Relaxed structures from a DFT study of the aqueous cleavage of the Sc-O bond of ScF2(H2O)-OSc(OH)2(H2O) (a cluster model of Sc2O3) by OH⁻; 3 further explicit waters, hydrolysis

They can include metastable forms and fragments. Learned potentials proposed many of the starting structures.

The reactants' complex (2 F, 13 H, 9 O and 2 Sc atoms, charge -1, singlet), relaxed in B3LYP-D4 in a continuum of water:
26
pbc="F F F"
O -0.906 -1.24 1.791
Sc -0.228 -1.798 -0.036
O 0 -3.755 -0.372
O -1.94 -1.526 -1.097
O 0.585 -0.135 -0.993
Sc 1.383 1.636 -0.07
O 2.788 0.532 0.941
F 2.483 2.068 -1.634
F 1.639 3.389 0.802
O 1.837 -1.85 0.847
O -0.463 2.542 -1.015
O -2.602 0.997 -1.353
O 0.01 1.204 1.684
H -1.863 -1.223 1.935
H -0.683 -4.261 -0.833
H -0.37 0.271 1.799
H -2.679 -2.149 -1.059
H 1.96 -2.303 1.694
H 0.358 1.462 2.55
H 2.274 -0.925 0.933
H -0.784 3.372 -0.631
H -1.27 1.963 -1.148
H 3.695 0.549 0.605
H -2.382 0.013 -1.275
H 0.135 0.061 -1.827
H -2.98 1.108 -2.237

The products' complex (2 F, 13 H, 9 O and 2 Sc atoms, charge -1, singlet), relaxed in B3LYP-D4 in a continuum of water:
26
pbc="F F F"
O -1.033 1.109 -1.242
Sc -1.809 -0.317 0.022
O -1.84 -1.639 -1.535
O -3.733 -0.15 0.485
O -0.694 -1.579 1.198
Sc 2.467 0.548 0.844
O 1.217 1.531 2.058
F 3.379 -0.483 2.227
F 4.032 1.544 0.278
O -1.329 1.198 1.627
O 1.606 -1.263 0.094
O 0.67 -1.671 -2.402
O 1.466 1.434 -0.907
H -1.173 0.939 -2.185
H -2.157 -2.54 -1.382
H 0.447 1.316 -1.057
H -4.433 -0.49 -0.089
H -0.341 1.349 1.807
H 1.674 2.357 -1.111
H -1.715 2.078 1.5
H 1.363 -1.357 -0.868
H 0.725 -1.456 0.588
H 1.377 1.482 3.011
H 0.765 -0.897 -2.977
H -0.629 -1.366 2.14
H -0.3 -1.674 -2.127
